Relaxed point defects in PSeSBrZn4 (I-4)

Each is one defect in a periodic cell, named by the atoms that it adds and removes. Nearby atoms may have rearranged, and its site needn't be the most stable one. Unless it was free, the lattice is the bulk crystal's, which may come from another functional.

Se in place of one P atom (Br12P11S12Se13Zn48, charge +1), relaxed in r2SCAN:
96
Lattice="-8.4798 -8.4798 -5.5408 8.4798 -8.4798 -5.5408 5.6532 -5.6532 11.0816" pbc="T T T"
Zn 1.299 -15.382 -9.743
S -0.007 -14.139 -8.311
Zn -1.315 -15.314 -6.761
Zn 1.331 -12.951 -6.781
Se 5.641 -11.309 -5.562
Se 0.003 -16.961 -5.525
P 2.827 -14.137 -5.542
Se -0.001 -11.314 -5.543
P -2.817 -8.479 -5.54
P 2.817 -8.485 -5.542
Zn 3.982 -18.266 -4.31
Zn 1.65 -15.627 -4.278
Zn -1.639 -12.64 -4.283
Zn 3.993 -12.644 -4.281
Zn -3.974 -9.983 -4.294
Zn 1.639 -9.987 -4.288
Zn -1.633 -6.982 -4.291
Zn 3.974 -6.983 -4.291
Zn 7.18 -10.056 -4.193
S 2.829 -16.958 -2.767
Br 0.005 -14.134 -2.763
Br 5.656 -14.129 -2.773
S -2.825 -11.309 -2.77
S 2.825 -11.307 -2.773
S 8.486 -11.302 -2.77
Br -5.676 -8.471 -2.789
Br 0.003 -8.479 -2.767
Br 5.677 -8.487 -2.786
S -2.821 -5.657 -2.772
S 2.823 -5.654 -2.763
Zn 1.491 -18.128 -1.258
Zn 4.154 -15.775 -1.25
Zn -4.155 -12.483 -1.252
Zn -1.493 -10.127 -1.258
Zn 4.165 -4.486 -1.254
Zn 1.498 -12.485 -1.248
Zn 7.148 -12.493 -1.241
Zn 4.14 -10.149 -1.236
Zn 9.796 -10.125 -1.225
Zn -4.138 -6.821 -1.233
Zn 1.497 -6.839 -1.243
Zn -1.496 -4.496 -1.245
Se 2.823 -19.776 0.028
P 0 -16.956 0.003
P 5.653 -16.946 0.007
Se -2.824 -14.132 -0.013
Se 2.832 -14.126 -0.003
Se 8.487 -14.134 -0.007
P 0.001 -11.301 -0.002
P 5.658 -11.306 0.003
Se -2.831 -8.487 -0.005
Se 2.834 -8.48 -0.007
P -0.005 -5.664 0.005
P 5.655 -5.655 0.007
Se 2.829 -2.836 0.022
Zn 1.195 -15.457 1.232
Zn -1.177 -12.811 1.221
Zn 10.117 -12.804 1.243
Zn 1.186 -9.804 1.24
Zn 4.48 -18.43 1.268
Zn 6.837 -15.447 1.253
Zn 4.481 -12.809 1.25
Zn 6.83 -9.812 1.262
Zn -1.191 -7.163 1.251
Zn 4.477 -7.162 1.252
Zn 1.17 -4.18 1.26
Br 2.823 -16.958 2.781
Br 8.481 -16.965 2.768
S 0 -14.126 2.763
S 5.655 -14.132 2.772
S 11.311 -14.143 2.763
Br -2.837 -11.323 2.787
Br 2.827 -11.309 2.772
Br 8.49 -11.31 2.78
S 0 -8.484 2.763
S 5.651 -8.484 2.773
Br 2.825 -5.65 2.772
Zn -1.244 -15.435 4.185
Zn 12.55 -12.829 4.187
Zn 4.336 -15.313 4.294
Zn 9.955 -15.306 4.277
Zn 1.356 -12.962 4.277
Zn 6.979 -12.951 4.287
Zn 4.328 -9.661 4.294
Zn -1.324 -9.623 4.299
Zn 1.33 -7.305 4.28
Zn 6.987 -7.307 4.279
Se 0.012 -11.302 5.515
Se 5.657 -11.302 5.543
P 2.823 -8.484 5.537
P 2.825 -2.83 5.539
Zn 1.66 -9.978 6.801
Zn 7.317 -9.996 6.775
Zn 4.007 -6.975 6.758
Br 5.661 -8.46 8.328
Se 5.652 -5.654 11.074

P in place of one S atom (Br12P13S11Se12Zn48, charge -1), relaxed in r2SCAN:
96
Lattice="-8.4798 -8.4798 -5.5408 8.4798 -8.4798 -5.5408 5.6532 -5.6532 11.0816" pbc="T T T"
Zn 1.114 -15.43 -9.796
P 0 -14.13 -8.309
Zn -1.298 -15.24 -6.819
Zn 1.299 -13.019 -6.817
P 2.844 -14.106 -5.516
Se 0.015 -11.297 -5.518
Se 5.66 -11.296 -5.546
P -2.826 -8.488 -5.542
P 2.831 -8.477 -5.53
Zn 3.998 -18.283 -4.301
Zn 1.646 -15.625 -4.315
Zn -1.648 -12.633 -4.312
Zn 4.025 -12.618 -4.277
Zn -4.008 -9.977 -4.276
Zn 1.651 -9.98 -4.285
Zn 7.306 -9.949 -4.297
Zn -1.665 -6.987 -4.286
Zn 4.035 -6.968 -4.309
S 2.816 -16.957 -2.785
Br -0.003 -14.133 -2.757
Br 5.683 -14.115 -2.771
S -2.821 -11.314 -2.767
S 2.825 -11.307 -2.757
S 8.475 -11.288 -2.765
Br -5.62 -8.514 -2.754
Br -0.002 -8.468 -2.75
Br 5.62 -8.512 -2.773
S -2.838 -5.653 -2.771
S 2.836 -5.66 -2.771
Zn 1.502 -18.142 -1.252
Zn 4.152 -15.771 -1.287
Zn 4.167 -10.123 -1.258
Zn -4.158 -12.476 -1.246
Zn 1.493 -12.483 -1.244
Zn 7.157 -12.475 -1.243
Zn -1.505 -10.13 -1.243
Zn 9.798 -10.104 -1.231
Zn -4.175 -6.827 -1.245
Zn 1.504 -6.826 -1.244
Zn -1.509 -4.478 -1.249
Zn 4.176 -4.484 -1.244
Se 2.83 -19.771 -0.025
P 5.632 -16.944 -0.033
Se 2.824 -14.134 -0.009
Se 8.478 -14.132 0.002
P -0.007 -11.308 0.007
P 5.652 -11.308 0.01
P 11.297 -11.308 0.003
Se -2.824 -8.474 0.004
Se 2.818 -8.487 0.006
Se 8.463 -8.479 0.022
P 5.638 -5.677 0.028
P 0.002 -5.645 0.002
Se 2.832 -2.834 0.004
Zn 6.826 -15.486 1.243
Zn 4.483 -12.825 1.246
Zn -1.172 -7.154 1.249
Zn 4.547 -18.487 1.275
Zn 1.19 -15.478 1.257
Zn -1.187 -12.814 1.252
Zn 10.131 -12.817 1.253
Zn 1.171 -9.813 1.261
Zn 6.841 -9.81 1.258
Zn 4.457 -7.163 1.267
Zn 1.167 -4.134 1.253
Br 2.797 -16.929 2.783
Br 8.51 -16.921 2.764
S 0.004 -14.136 2.758
S 5.655 -14.148 2.77
S 11.314 -14.134 2.771
Br -2.825 -11.305 2.757
Br 2.84 -11.312 2.764
Br 8.471 -11.327 2.775
S -0.001 -8.48 2.773
S 5.646 -8.49 2.782
Br 2.807 -5.645 2.786
Zn -1.311 -15.322 4.285
Zn 4.333 -15.331 4.302
Zn 9.968 -15.311 4.282
Zn 1.327 -12.958 4.296
Zn 6.983 -12.973 4.292
Zn 12.639 -12.958 4.305
Zn -1.327 -9.661 4.309
Zn 4.325 -9.666 4.301
Zn 1.324 -7.303 4.297
Zn 6.979 -7.305 4.293
P -2.801 -14.142 5.517
Se 0.007 -11.321 5.52
Se 5.652 -11.32 5.545
P 2.82 -8.491 5.542
P 8.478 -8.484 5.537
Se 5.642 -5.659 5.541
Zn 1.617 -9.984 6.79
Zn 7.31 -9.993 6.788
Zn 3.993 -6.991 6.792
Br 5.655 -8.502 8.298

P in place of one Se atom (Br12P13S12Se11Zn48, charge -1), relaxed in r2SCAN:
96
Lattice="-8.4798 -8.4798 -5.5408 8.4798 -8.4798 -5.5408 5.6532 -5.6532 11.0816" pbc="T T T"
Zn 1.174 -15.459 -9.793
S -0.003 -14.126 -8.299
Zn 1.342 -12.98 -6.784
Zn -1.209 -15.383 -6.673
P -2.807 -14.14 -5.572
P 0.007 -16.948 -5.538
P 2.826 -14.149 -5.511
Se 0.004 -11.315 -5.537
Se 5.658 -11.305 -5.527
P -2.826 -8.489 -5.542
P 2.824 -8.48 -5.54
P 8.481 -8.482 -5.516
Zn 1.574 -15.732 -4.397
Zn 3.971 -18.289 -4.304
Zn -1.655 -12.655 -4.287
Zn 4.003 -12.646 -4.28
Zn -4.024 -9.966 -4.274
Zn 1.658 -9.994 -4.295
Zn -1.652 -6.982 -4.297
Zn 4.028 -7.004 -4.277
Zn 7.302 -9.974 -4.246
S 2.835 -16.948 -2.779
Br 5.662 -14.137 -2.762
S -2.83 -11.306 -2.775
S 2.824 -11.314 -2.764
S 8.49 -11.305 -2.756
Br -5.629 -8.456 -2.786
Br 0.001 -8.485 -2.768
Br 5.627 -8.502 -2.775
S -2.825 -5.654 -2.771
S 2.827 -5.658 -2.777
Br -0.011 -14.099 -2.746
Zn 1.504 -18.141 -1.29
Zn 4.153 -15.79 -1.263
Zn 1.482 -12.491 -1.253
Zn 4.173 -10.14 -1.255
Zn -4.175 -6.83 -1.256
Zn -4.165 -12.473 -1.248
Zn 7.15 -12.452 -1.242
Zn -1.505 -10.136 -1.244
Zn 1.505 -6.833 -1.241
Zn -1.504 -4.478 -1.238
Zn 4.161 -4.484 -1.248
Zn 9.692 -10.042 -1.132
Se 2.827 -19.782 0.004
P 5.654 -16.957 0.001
Se 2.83 -14.129 -0.007
Se 8.487 -14.121 0.004
P -0.001 -11.302 0.01
P 5.663 -11.287 0.029
P 11.284 -11.297 -0.031
Se -2.831 -8.484 -0.004
Se 2.838 -8.476 -0.003
P 0.003 -5.654 0.006
Se 2.823 -2.833 0.007
Zn 6.916 -9.692 1.125
Zn 1.172 -15.463 1.222
Zn 6.841 -15.453 1.238
Zn -1.182 -12.812 1.248
Zn 4.486 -12.802 1.244
Zn 1.183 -9.792 1.239
Zn -1.187 -7.157 1.245
Zn 4.511 -7.147 1.246
Zn 4.494 -18.472 1.257
Zn 10.142 -12.784 1.261
Zn 1.166 -4.15 1.275
Br 2.826 -16.954 2.764
Br 8.49 -16.957 2.769
S -0.002 -14.144 2.768
S 5.656 -14.139 2.769
S 11.315 -14.135 2.776
Br -2.826 -11.316 2.776
Br 2.818 -11.31 2.776
Br 8.496 -11.336 2.787
S -0.002 -8.478 2.771
S 5.651 -8.495 2.758
Br 2.827 -5.66 2.773
Zn 6.978 -7.295 4.246
Zn -1.329 -15.31 4.309
Zn 4.337 -15.319 4.299
Zn 9.984 -15.313 4.3
Zn 1.326 -12.961 4.295
Zn 12.637 -12.961 4.31
Zn 6.997 -12.946 4.271
Zn -1.329 -9.66 4.296
Zn 4.326 -9.64 4.281
Zn 1.322 -7.295 4.297
Se -0.004 -11.312 5.543
Se 5.649 -11.305 5.529
P 2.819 -8.482 5.543
P 8.477 -8.481 5.508
Se 5.652 -5.65 5.533
Zn 1.643 -9.987 6.79
Zn 7.315 -9.986 6.77
Zn 4 -6.972 6.777
Br 5.657 -8.481 8.309

Se in place of one Br atom (Br11P12S12Se13Zn48, charge -1), relaxed in r2SCAN:
96
Lattice="-8.4798 -8.4798 -5.5408 8.4798 -8.4798 -5.5408 5.6532 -5.6532 11.0816" pbc="T T T"
Zn 1.169 -15.463 -9.819
S -0.002 -14.133 -8.309
Zn -1.33 -15.315 -6.773
Zn 1.327 -12.954 -6.772
P 2.824 -19.781 -5.541
Se 0.012 -16.945 -5.541
P 2.816 -14.153 -5.535
P -2.817 -14.112 -5.537
Se -5.655 -11.302 -5.542
Se -0.008 -11.317 -5.538
Se 5.645 -11.309 -5.542
P -2.829 -8.488 -5.545
P 2.822 -8.482 -5.541
P 8.472 -8.479 -5.536
Zn 3.958 -18.244 -4.294
Zn 3.963 -12.627 -4.299
Zn -3.977 -10.006 -4.284
Zn 1.649 -10.008 -4.308
Zn 7.286 -9.978 -4.287
Zn -1.65 -6.988 -4.298
Zn 4.003 -6.983 -4.295
Zn 1.518 -15.475 -4.159
Zn -1.519 -12.786 -4.165
S 2.806 -16.93 -2.773
Se -0.001 -14.128 -2.771
Br 5.647 -14.137 -2.767
S -2.812 -11.331 -2.777
S 2.793 -11.323 -2.767
S 8.478 -11.304 -2.773
Br -5.655 -8.483 -2.772
Br -0.001 -8.481 -2.771
Br 5.645 -8.486 -2.777
S -2.828 -5.661 -2.77
S 2.826 -5.655 -2.77
Zn 1.34 -12.609 -1.381
Zn 7.14 -12.479 -1.252
Zn 4.114 -10.162 -1.257
Zn 1.503 -18.097 -1.238
Zn 4.119 -15.785 -1.226
Zn -4.128 -12.475 -1.228
Zn -1.508 -10.159 -1.237
Zn 9.796 -10.116 -1.235
Zn -4.162 -6.834 -1.236
Zn 1.5 -6.837 -1.246
Zn -1.503 -4.48 -1.244
Zn 4.164 -4.479 -1.247
P 5.645 -16.96 0.003
Se -2.815 -14.139 -0.006
Se 2.817 -14.113 -0.004
Se 8.477 -14.128 -0.002
P 0.02 -11.311 -0.006
P 5.644 -11.302 0
Se -2.83 -8.483 0.003
Se 2.831 -8.479 -0.002
P -0.004 -5.661 0.005
Zn 1.179 -15.457 1.218
Zn 6.823 -15.458 1.245
Zn -1.183 -12.797 1.229
Zn 4.459 -12.81 1.243
Zn 1.181 -9.813 1.24
Zn 6.826 -9.773 1.22
Zn 4.511 -7.16 1.235
Zn 1.177 -4.155 1.247
Zn 4.473 -18.467 1.253
Zn 10.127 -12.795 1.253
Zn -1.186 -7.164 1.255
Br 2.831 -16.964 2.769
Br 8.488 -16.957 2.761
S -0.005 -14.133 2.764
S 5.65 -14.133 2.77
S 11.307 -14.127 2.773
Br -2.839 -11.299 2.778
Br 2.828 -11.303 2.783
Br 8.48 -11.303 2.771
S 0.001 -8.486 2.776
S 5.68 -8.461 2.772
Br 2.826 -5.654 2.775
Zn 7.134 -7.171 4.155
Zn -1.329 -15.302 4.294
Zn 4.336 -15.327 4.302
Zn 9.978 -15.309 4.292
Zn 1.327 -12.961 4.284
Zn 6.984 -12.956 4.287
Zn 12.632 -12.946 4.294
Zn -1.339 -9.659 4.294
Zn 4.359 -9.609 4.293
Zn 1.332 -7.302 4.293
Se -0.006 -11.309 5.542
Se 5.649 -11.303 5.536
Se 11.298 -11.302 5.541
P 2.831 -8.474 5.55
P 8.452 -8.47 5.534
Zn 1.652 -9.987 6.787
Zn 7.305 -9.977 6.783
Zn 4.02 -6.958 6.779
Br 5.646 -8.48 8.319

S in place of one Br atom (Br11P12S13Se12Zn48, charge -1), relaxed in r2SCAN:
96
Lattice="-8.4798 -8.4798 -5.5408 8.4798 -8.4798 -5.5408 5.6532 -5.6532 11.0816" pbc="T T T"
Zn 1.184 -15.468 -9.815
S 0.005 -14.134 -8.306
Zn -1.328 -15.321 -6.775
Zn 1.33 -12.952 -6.767
P 2.823 -19.778 -5.538
Se 0.014 -16.932 -5.515
P 2.802 -14.157 -5.516
P -2.798 -14.115 -5.52
Se -0.016 -11.329 -5.523
Se 5.65 -11.306 -5.541
P -2.826 -8.491 -5.533
P 8.481 -8.482 -5.533
Zn 3.948 -18.23 -4.294
Zn 3.956 -12.614 -4.307
Zn -3.963 -10.037 -4.293
Zn 1.654 -10.007 -4.313
Zn 7.293 -9.978 -4.284
Zn -1.645 -6.996 -4.28
Zn 4.006 -6.977 -4.29
Zn 1.463 -15.411 -4.105
Zn -1.468 -12.85 -4.11
S 2.796 -16.904 -2.775
S 0 -14.125 -2.765
Br 5.651 -14.13 -2.769
S -2.794 -11.353 -2.778
S 2.776 -11.335 -2.763
S 8.479 -11.295 -2.755
Br -5.644 -8.489 -2.779
Br 0.003 -8.473 -2.768
Br 5.64 -8.49 -2.776
S -2.834 -5.664 -2.762
S 2.834 -5.644 -2.766
Zn -1.291 -15.596 -1.434
Zn 1.288 -12.657 -1.421
Zn 4.105 -10.177 -1.253
Zn 1.517 -18.085 -1.231
Zn 4.121 -15.775 -1.223
Zn -4.122 -12.465 -1.221
Zn 7.141 -12.482 -1.245
Zn -1.52 -10.163 -1.236
Zn 9.799 -10.099 -1.224
Zn -4.175 -6.834 -1.23
Zn 1.501 -6.833 -1.245
Zn -1.499 -4.479 -1.246
Zn 4.174 -4.483 -1.232
Se 2.826 -19.779 -0.002
P 5.652 -16.953 0.001
Se -2.802 -14.143 -0.021
Se 2.805 -14.101 -0.013
Se 8.483 -14.132 0
P 0.018 -11.326 -0.024
P 5.642 -11.304 0.007
Se -2.829 -8.479 0.003
Se 2.831 -8.479 -0.002
P -0.002 -5.654 0.009
Se 2.819 -2.835 0.007
Zn 1.181 -15.457 1.219
Zn -1.182 -12.799 1.232
Zn 4.444 -12.803 1.248
Zn 1.174 -9.819 1.223
Zn 6.817 -9.769 1.224
Zn 4.509 -7.163 1.234
Zn 4.488 -18.464 1.257
Zn 6.826 -15.453 1.252
Zn 10.126 -12.794 1.257
Zn -1.193 -7.149 1.261
Zn 1.173 -4.161 1.276
Br 2.83 -16.962 2.768
Br 8.489 -16.958 2.758
S -0.001 -14.134 2.766
S 5.645 -14.131 2.773
S 11.315 -14.131 2.769
Br -2.842 -11.291 2.777
Br 2.829 -11.302 2.789
Br 8.482 -11.305 2.769
S 0.003 -8.493 2.766
S 5.697 -8.441 2.777
Br 2.822 -5.653 2.782
Zn -1.323 -15.308 4.295
Zn 4.335 -15.329 4.308
Zn 9.981 -15.31 4.289
Zn 1.334 -12.965 4.288
Zn 6.988 -12.95 4.278
Zn 12.64 -12.949 4.292
Zn -1.333 -9.661 4.295
Zn 4.381 -9.612 4.29
Zn 1.337 -7.306 4.286
P 8.479 -14.132 5.539
Se 0.005 -11.309 5.546
Se 5.654 -11.307 5.541
P 2.842 -8.476 5.538
P 8.45 -8.453 5.517
Zn 1.667 -9.985 6.783
Zn 7.313 -9.968 6.775
Zn 4.03 -6.96 6.769
Br 5.649 -8.476 8.321
